Relaxed structures from a DFT study of the aqueous cleavage of the Si-O bond of Si(OSiH3)2(OH)-OSiH3 (a cluster model of SiO2) by H2SO4; 3 further explicit waters, its parts already together

They can include metastable forms and fragments. Learned potentials proposed many of the starting structures.

The reactants' complex (18 H, 11 O, 1 S and 4 Si atoms, singlet), relaxed in B3LYP-D4 in a continuum of water:
34
pbc="F F F"
O 0.177 -1.389 -0.762
Si -0.186 -1.114 0.802
O 0.505 0.279 1.314
Si 1.938 0.843 1.949
O -1.783 -0.971 0.935
Si -3.316 -0.657 0.42
O 0.348 -2.328 1.728
Si 0.2 -3.256 3.084
O 1.697 0.66 -3.64
S 2.596 0.755 -2.322
O 1.976 1.788 -1.478
O 2.545 -0.567 -1.69
O 3.905 1.118 -2.816
O -1.443 2.277 0.82
O -0.822 0.107 -2.819
O -0.581 2.367 -1.554
H 1.089 -1.159 -1.083
H 1.981 0.513 3.393
H 3.083 0.212 1.26
H 1.947 2.309 1.763
H -4.02 -1.946 0.225
H -4.007 0.138 1.459
H -3.28 0.091 -0.857
H 0.798 -4.579 2.8
H 0.921 -2.605 4.203
H -1.233 -3.407 3.431
H 0.75 0.416 -3.421
H 0.417 2.229 -1.487
H -1.315 3.115 1.293
H -0.807 1.647 1.219
H -0.697 -0.581 -2.124
H -1.519 -0.205 -3.418
H -0.901 1.542 -2.041
H -0.964 2.358 -0.585

The products' complex (18 H, 11 O, 1 S and 4 Si atoms, singlet), relaxed in B3LYP-D4 in a continuum of water:
34
pbc="F F F"
O -0.522 -1.408 -0.678
Si 0.854 -0.562 -0.867
O 2.095 -1.501 -0.478
Si 3.585 -1.711 0.205
O 0.987 0.026 -2.355
Si 0.538 0.972 -3.631
O -0.452 0.162 3.069
Si 1.006 -0.548 3.482
O -0.887 2.039 -0.709
S 0.249 2.148 0.207
O -0.151 2.367 1.595
O 1.287 3.043 -0.254
O 0.912 0.685 0.242
O -3.189 0.785 0.027
O -2.051 -1.024 1.422
O -2.677 -1.003 -2.075
H -1.299 -1.265 -1.313
H 3.882 -0.576 1.108
H 4.593 -1.778 -0.877
H 3.568 -2.98 0.964
H 1.212 0.434 -4.834
H -0.931 0.911 -3.809
H 0.969 2.366 -3.392
H 0.839 -1.151 4.823
H 2.068 0.483 3.494
H 1.338 -1.612 2.505
H -3.908 1.35 0.349
H -0.383 1.023 2.576
H -2.597 -0.276 0.97
H -2.43 1.377 -0.197
H -1.469 -0.586 2.137
H -1.414 -1.313 0.695
H -3.074 -0.332 -1.478
H -2.548 -0.545 -2.921

An intermediate (18 H, 11 O, 1 S and 4 Si atoms, singlet), relaxed in B3LYP-D4 in a continuum of water:
34
pbc="F F F"
O 1.437 -0.67 0.332
Si 0.212 -0.204 -0.699
O -1.134 0.415 -0.019
Si -2.766 0.31 0.132
O 0.505 -0.032 -2.303
Si 0.401 -0.959 -3.67
O 0.97 1.581 -0.567
Si 1.69 2.435 -1.842
O 0.707 -3.26 0.66
S -0.632 -2.995 0.104
O -1.548 -2.482 1.133
O -0.432 -1.848 -0.944
O -1.183 -4.112 -0.642
O 0.507 2.694 1.785
O -0.816 -1.07 3.333
O 1.184 0.314 2.723
H 1.443 -1.641 0.515
H -3.123 0.101 1.552
H -3.339 1.604 -0.317
H -3.324 -0.773 -0.709
H 0.912 -0.119 -4.776
H 1.236 -2.175 -3.542
H -1.006 -1.335 -3.939
H 2.818 1.652 -2.377
H 0.694 2.754 -2.883
H 2.178 3.68 -1.207
H 1.051 3.462 2.028
H -1.058 -1.609 2.534
H -0.416 2.979 1.895
H 0.804 2.06 0.302
H -0.62 -1.711 4.034
H 0.341 -0.244 3.027
H 0.896 1.257 2.54
H 1.412 -0.059 1.807

A reactant or product on its own (8 H, 7 O, 1 S and 3 Si atoms, singlet), relaxed in B3LYP-D4 in a continuum of water:
19
pbc="F F F"
O 1.393 1.618 -0.194
S 2.093 0.586 0.502
O 3.185 0.898 1.366
O 2.561 -0.412 -0.623
O 1.083 -0.261 1.329
Si -0.542 -0.645 0.984
O -0.999 -1.656 2.153
O -0.56 -1.282 -0.479
Si -0.387 -1.428 -2.118
O -1.403 0.693 1.118
Si -1.866 2.184 0.56
H 3.129 -1.133 -0.282
H -0.63 -2.551 2.206
H -1.691 -1.85 -2.676
H 0.016 -0.123 -2.685
H 0.643 -2.453 -2.39
H -1.018 3.217 1.192
H -1.726 2.222 -0.912
H -3.281 2.375 0.947
